Relaxed structures: Pnma PtGe(101) on R-3c Al2O3(01-12)

3 cells of PtGe(101) on 4 of Al2O3(01-12), with [1-1-1] along [2-1-10]; the film is strained by +3.6% and +0.4% in the plane and −1.4% along its normal. The learned potential PET-MAD placed the film on the substrate, for up to three pairs of terminations. DFT then relaxed up to 6 Å on each side of the interface, with the rest of the substrate held and the rest of the film rigid, and the same atoms of each slab alone.

The strained slab of Pnma PtGe(101) alone (36 Ge and 36 Pt atoms), relaxed in r2SCAN+rVV10:
72
Lattice="-9.4981 0 0 -4.7491 -10.229 0 0 0 24" pbc="T T F"
Ge -6.731 -8.713 6.607
Ge -8.318 -5.303 6.611
Ge -9.899 -1.892 6.609
Pt -8.981 -7.691 6.771
Pt -10.568 -4.278 6.772
Pt -2.651 -0.869 6.772
Pt -4.399 -7.728 6.862
Pt -5.983 -4.319 6.865
Pt -7.566 -0.907 6.863
Ge -9.98 -10.112 7.29
Ge -11.563 -6.702 7.289
Ge -3.648 -3.294 7.289
Ge -12.815 -9.295 8.296
Ge -4.899 -5.887 8.296
Ge -6.483 -2.476 8.295
Ge -8.26 -7.251 9.037
Ge -9.844 -3.84 9.037
Ge -1.928 -0.431 9.037
Pt -10.571 -8.274 9.158
Pt -5.976 -8.255 9.199
Pt -2.655 -4.867 9.159
Pt -7.56 -4.846 9.199
Pt -4.238 -1.457 9.157
Pt -9.142 -1.436 9.199
Pt -12.921 -9.269 10.765
Pt -8.18 -9.277 10.773
Ge -12.094 -6.866 10.826
Pt -9.762 -5.867 10.773
Pt -5.006 -5.859 10.765
Ge -4.179 -3.456 10.825
Pt -1.848 -2.458 10.773
Pt -6.589 -2.45 10.764
Ge -5.762 -0.047 10.825
Ge -5.798 -8.235 11.601
Ge -7.382 -4.825 11.601
Ge -8.965 -1.416 11.601
Ge -8.715 -7.453 12.403
Ge -10.298 -4.043 12.403
Ge -2.383 -0.634 12.403
Pt -9.545 -9.841 13.239
Ge -11.942 -8.829 13.184
Pt -11.128 -6.431 13.239
Ge -4.027 -5.42 13.184
Pt -3.213 -3.022 13.239
Ge -5.61 -2.01 13.184
Pt -4.763 -9.827 13.25
Pt -6.346 -6.417 13.25
Pt -7.929 -3.007 13.25
Pt -8.58 -7.424 14.824
Pt -10.163 -4.014 14.824
Pt -2.248 -0.604 14.824
Pt -3.899 -7.377 14.866
Pt -5.482 -3.968 14.866
Pt -7.065 -0.558 14.866
Ge -6.265 -8.428 14.957
Ge -7.848 -5.018 14.957
Ge -9.431 -1.608 14.957
Ge -9.573 -9.798 15.728
Ge -11.156 -6.388 15.728
Ge -3.241 -2.978 15.728
Ge -12.467 -8.996 16.777
Ge -4.552 -5.587 16.777
Ge -6.135 -2.177 16.777
Pt -10.149 -7.986 17.182
Pt -5.486 -8.024 17.189
Pt -7.069 -4.614 17.189
Pt -2.234 -4.576 17.182
Pt -8.652 -1.205 17.189
Pt -3.817 -1.166 17.182
Ge -7.782 -7.017 17.409
Ge -9.365 -3.607 17.409
Ge -1.45 -0.198 17.409

The interface (80 Al, 36 Ge, 120 O and 36 Pt atoms), relaxed in r2SCAN+rVV10:
272
Lattice="-9.4981 0 0 -4.7491 -10.229 0 0 0 43.2" pbc="T T F"
O -11.106 -9.212 7.073
O -6.357 -9.212 7.073
O -10.264 -6.654 7.074
O -5.515 -6.654 7.074
O -11.106 -4.097 7.073
O -6.357 -4.097 7.073
O -5.515 -1.54 7.074
O -0.766 -1.54 7.074
Al -9.633 -10.106 7.482
Al -4.884 -10.106 7.482
Al -11.737 -7.549 7.482
Al -6.988 -7.549 7.482
Al -9.633 -4.992 7.482
Al -4.884 -4.992 7.482
Al -6.988 -2.434 7.482
Al -2.239 -2.434 7.482
O -13.317 -8.632 7.987
O -8.568 -8.632 7.987
O -8.053 -6.075 7.988
O -3.304 -6.075 7.988
O -8.568 -3.517 7.987
O -3.819 -3.517 7.987
O -8.053 -0.961 7.988
O -3.304 -0.961 7.988
Al -11.89 -9.755 8.762
Al -7.141 -9.755 8.762
Al -9.48 -7.197 8.763
Al -4.731 -7.197 8.763
Al -7.141 -4.64 8.762
Al -2.392 -4.64 8.762
Al -9.48 -2.083 8.763
Al -4.731 -2.083 8.763
O -11.137 -7.938 9.212
O -6.388 -7.938 9.212
O -10.233 -5.38 9.213
O -5.484 -5.38 9.213
O -6.388 -2.823 9.212
O -1.639 -2.823 9.212
O -5.484 -0.265 9.213
O -0.735 -0.265 9.213
O -12.609 -9.668 10.489
O -7.86 -9.668 10.489
O -8.762 -7.111 10.489
O -4.013 -7.111 10.489
O -7.86 -4.553 10.489
O -3.111 -4.553 10.489
O -8.762 -1.997 10.489
O -4.013 -1.997 10.489
Al -11.872 -7.881 10.874
Al -7.122 -7.881 10.874
Al -9.499 -5.324 10.876
Al -4.75 -5.324 10.876
Al -7.122 -2.767 10.874
Al -2.373 -2.767 10.874
Al -9.499 -0.209 10.876
Al -4.75 -0.209 10.876
O -10.418 -8.996 11.582
O -5.669 -8.996 11.582
O -10.953 -6.438 11.582
O -6.203 -6.438 11.582
O -10.418 -3.881 11.582
O -5.669 -3.881 11.582
O -6.203 -1.324 11.582
O -1.454 -1.324 11.582
Al -11.873 -10.111 12.29
Al -7.124 -10.111 12.29
Al -9.498 -7.553 12.29
Al -4.749 -7.553 12.29
Al -7.124 -4.996 12.29
Al -2.375 -4.996 12.29
Al -9.498 -2.439 12.29
Al -4.749 -2.439 12.29
O -12.6 -8.32 12.646
O -7.851 -8.32 12.646
O -8.771 -5.763 12.646
O -4.022 -5.763 12.646
O -7.851 -3.206 12.646
O -3.102 -3.206 12.646
O -8.771 -0.649 12.646
O -4.022 -0.649 12.646
O -11.145 -10.023 13.991
O -6.396 -10.023 13.991
O -10.225 -7.466 13.991
O -5.476 -7.466 13.991
O -11.145 -4.909 13.991
O -6.396 -4.909 13.991
O -10.225 -2.352 13.991
O -5.476 -2.352 13.991
Al -11.873 -8.233 14.346
Al -7.124 -8.233 14.346
Al -9.498 -5.676 14.346
Al -4.749 -5.676 14.346
Al -7.124 -3.119 14.346
Al -2.375 -3.119 14.346
Al -9.498 -0.561 14.346
Al -4.749 -0.561 14.346
O -13.327 -9.348 15.054
O -8.578 -9.348 15.054
O -8.044 -6.791 15.054
O -3.295 -6.791 15.054
O -8.578 -4.234 15.054
O -3.829 -4.234 15.054
O -8.044 -1.676 15.054
O -3.295 -1.676 15.054
Al -9.498 -7.906 15.762
Al -4.749 -7.906 15.762
Al -11.873 -5.348 15.762
Al -7.124 -5.348 15.762
Al -9.498 -2.791 15.762
Al -4.749 -2.791 15.762
Al -7.124 -0.234 15.762
Al -2.374 -0.234 15.762
O -11.145 -8.673 16.117
O -6.396 -8.673 16.117
O -10.225 -6.116 16.117
O -5.476 -6.116 16.117
O -11.145 -3.558 16.117
O -6.396 -3.558 16.117
O -5.476 -1.001 16.117
O -0.727 -1.001 16.117
O -8.771 -7.818 17.463
O -4.022 -7.818 17.463
O -7.851 -5.261 17.463
O -3.102 -5.261 17.463
O -8.771 -2.704 17.463
O -4.022 -2.704 17.463
O -7.851 -0.147 17.463
O -3.102 -0.147 17.463
Al -11.873 -8.586 17.818
Al -7.124 -8.586 17.818
Al -9.498 -6.028 17.818
Al -4.749 -6.028 17.818
Al -7.124 -3.471 17.818
Al -2.375 -3.471 17.818
Al -9.498 -0.914 17.818
Al -4.749 -0.914 17.818
O -10.419 -9.708 18.514
O -5.667 -9.705 18.518
O -10.953 -7.143 18.512
O -6.203 -7.142 18.521
O -10.414 -4.582 18.523
O -5.667 -4.586 18.516
O -6.201 -2.028 18.523
O -1.45 -2.033 18.532
Al -9.49 -8.276 19.208
Al -4.748 -8.258 19.222
Al -11.877 -5.697 19.214
Al -7.114 -5.693 19.232
Al -4.745 -3.145 19.237
Al -7.117 -0.595 19.237
Al -2.373 -0.594 19.239
Al -9.502 -3.14 19.256
O -12.614 -9.039 19.593
O -7.84 -9.037 19.606
O -8.761 -6.472 19.584
O -4.013 -6.464 19.608
O -7.853 -3.903 19.604
O -3.095 -3.903 19.607
O -8.758 -1.359 19.623
O -4.017 -1.354 19.622
O -10.255 -8.239 20.854
O -5.435 -8.198 20.9
O -11.127 -5.607 20.879
O -6.397 -5.604 20.922
O -5.453 -3.084 20.907
O -1.615 -0.544 20.923
O -10.214 -3.061 20.983
O -6.422 -0.5 20.953
Al -11.914 -8.981 21.283
Al -7.05 -8.946 21.301
Al -4.764 -6.383 21.321
Al -9.468 -6.34 21.263
Al -7.097 -3.809 21.303
Al -2.369 -3.811 21.316
Al -9.453 -1.28 21.338
Al -4.786 -1.315 21.337
O -8.033 -7.531 21.979
O -8.549 -4.946 22.029
O -13.283 -10.058 22.149
O -8.561 -10.08 22.067
O -12.766 -7.532 22.067
O -3.791 -4.962 22.073
O -8.072 -2.397 22.108
O -3.257 -2.396 22.126
Al -9.504 -8.557 22.499
Al -11.777 -6.08 22.572
Al -7.072 -6.067 22.709
Al -2.333 -0.862 22.671
Al -4.82 -8.551 22.773
Al -9.503 -3.545 22.819
Al -4.686 -3.469 22.849
Al -7.066 -0.967 22.834
O -10.233 -6.913 22.896
O -6.354 -9.447 23.014
O -5.504 -6.856 22.979
O -5.482 -1.794 22.998
O -10.941 -9.455 23.137
O -11.112 -4.392 23.073
O -6.382 -4.263 23.05
O -10.315 -1.782 23.157
Ge -6.671 -3.325 24.771
Ge -8.442 -6.205 24.904
Ge -11.065 -9.44 25.033
Ge -10.051 -1.538 25.072
Ge -11.543 -4.68 25.156
Ge -3.857 -8.157 25.31
Pt -7.693 -1.118 25.394
Pt -4.365 -3.878 25.544
Pt -8.989 -3.802 25.464
Pt -10.748 -7.047 25.586
Pt -6.086 -7.195 25.788
Pt -2.601 -0.553 25.836
Pt -9.631 -9.739 27.128
Pt -4.884 -9.732 27.082
Pt -1.872 -3.022 27.111
Ge -4.207 -1.942 27.097
Ge -7.33 -8.705 27.203
Pt -3.544 -6.429 27.218
Ge -5.787 -5.317 27.274
Pt -8.257 -6.274 27.357
Pt -6.546 -2.948 27.362
Ge -7.428 -0.557 27.919
Ge -10.646 -7.326 27.984
Ge -9.071 -3.899 28.007
Ge -4.016 -8.211 28.837
Ge -2.477 -4.768 28.796
Ge -0.849 -1.338 28.785
Ge -8.798 -10.175 29.522
Pt -11.137 -9.206 29.567
Pt -6.398 -9.168 29.611
Ge -7.239 -6.762 29.596
Ge -5.612 -3.342 29.621
Pt -3.204 -2.329 29.62
Pt -4.827 -5.765 29.677
Pt -9.621 -5.743 29.687
Pt -7.998 -2.344 29.674
Pt -8.675 -8.187 31.199
Pt -7.092 -4.777 31.199
Pt -5.509 -1.367 31.199
Pt -3.892 -8.19 31.286
Ge -11.018 -7.193 31.342
Pt -2.309 -4.78 31.286
Ge -9.435 -3.783 31.342
Pt -0.726 -1.37 31.286
Ge -7.852 -0.374 31.342
Ge -6.323 -9.197 32.091
Ge -4.74 -5.787 32.091
Ge -3.157 -2.378 32.091
Ge -9.231 -10.004 32.93
Ge -7.648 -6.595 32.93
Ge -6.065 -3.185 32.93
Ge -12.463 -8.598 33.727
Pt -9.99 -7.615 33.654
Pt -5.355 -7.576 33.724
Ge -10.88 -5.189 33.727
Pt -8.407 -4.206 33.654
Pt -3.772 -4.167 33.724
Ge -9.297 -1.779 33.727
Pt -6.824 -0.796 33.654
Pt -2.189 -0.757 33.724
Pt -13.894 -10.028 35.154
Pt -12.311 -6.618 35.154
Pt -10.728 -3.209 35.154
Pt -9.183 -10.029 35.367
Pt -7.6 -6.619 35.367
Pt -6.017 -3.209 35.367
Ge -6.723 -9.052 35.538
Ge -5.14 -5.642 35.538
Ge -3.557 -2.232 35.538
Ge -9.966 -7.628 36.139
Ge -8.383 -4.218 36.139
Ge -6.8 -0.809 36.139

The strained slab of Pnma PtGe(101) alone (36 Ge and 36 Pt atoms), relaxed in r2SCAN+rVV10:
72
Lattice="-9.4981 0 0 -4.7491 -10.229 0 0 0 25.6" pbc="T T F"
Ge -9.774 -9.786 7.167
Ge -8.191 -6.376 7.167
Ge -6.608 -2.967 7.167
Ge -13.027 -8.344 7.674
Ge -11.444 -4.934 7.674
Ge -9.86 -1.524 7.674
Pt -10.539 -7.362 7.912
Pt -8.956 -3.953 7.912
Pt -7.373 -0.543 7.912
Pt -5.852 -7.351 8.075
Pt -4.269 -3.941 8.075
Pt -2.686 -0.531 8.075
Pt -4.914 -9.796 9.512
Ge -7.27 -8.778 9.515
Pt -3.331 -6.387 9.512
Ge -5.687 -5.368 9.515
Pt -1.748 -2.977 9.512
Ge -4.104 -1.958 9.515
Pt -9.687 -9.757 9.671
Pt -8.104 -6.347 9.671
Pt -6.521 -2.937 9.671
Ge -10.514 -7.365 10.331
Ge -8.931 -3.956 10.331
Ge -7.348 -0.546 10.331
Ge -3.912 -8.184 11.169
Ge -2.329 -4.775 11.169
Ge -0.746 -1.365 11.169
Ge -8.69 -10.199 11.935
Ge -7.107 -6.789 11.935
Ge -5.524 -3.379 11.935
Pt -11.066 -9.196 12.042
Pt -6.287 -9.193 12.013
Pt -9.483 -5.786 12.042
Pt -4.704 -5.783 12.013
Pt -7.9 -2.376 12.042
Pt -3.121 -2.373 12.013
Pt -8.556 -8.217 13.563
Pt -6.973 -4.808 13.563
Pt -5.39 -1.398 13.563
Pt -13.271 -8.22 13.651
Ge -10.899 -7.224 13.707
Pt -11.687 -4.811 13.651
Ge -9.316 -3.814 13.707
Pt -10.104 -1.401 13.651
Ge -7.733 -0.404 13.707
Ge -6.204 -9.228 14.456
Ge -4.62 -5.818 14.456
Ge -3.037 -2.408 14.456
Ge -9.112 -10.035 15.295
Ge -7.529 -6.625 15.295
Ge -5.946 -3.216 15.295
Pt -9.87 -7.646 16.019
Pt -8.288 -4.237 16.019
Pt -6.705 -0.827 16.019
Ge -12.344 -8.629 16.092
Pt -5.236 -7.607 16.089
Ge -10.761 -5.22 16.092
Pt -3.653 -4.197 16.089
Ge -9.178 -1.81 16.092
Pt -2.07 -0.788 16.089
Pt -13.774 -10.059 17.519
Pt -12.191 -6.649 17.519
Pt -10.608 -3.239 17.519
Pt -9.063 -10.059 17.732
Pt -7.48 -6.65 17.732
Pt -5.897 -3.24 17.732
Ge -6.604 -9.082 17.903
Ge -5.021 -5.673 17.903
Ge -3.438 -2.263 17.903
Ge -9.846 -7.659 18.504
Ge -8.263 -4.249 18.504
Ge -6.68 -0.84 18.504
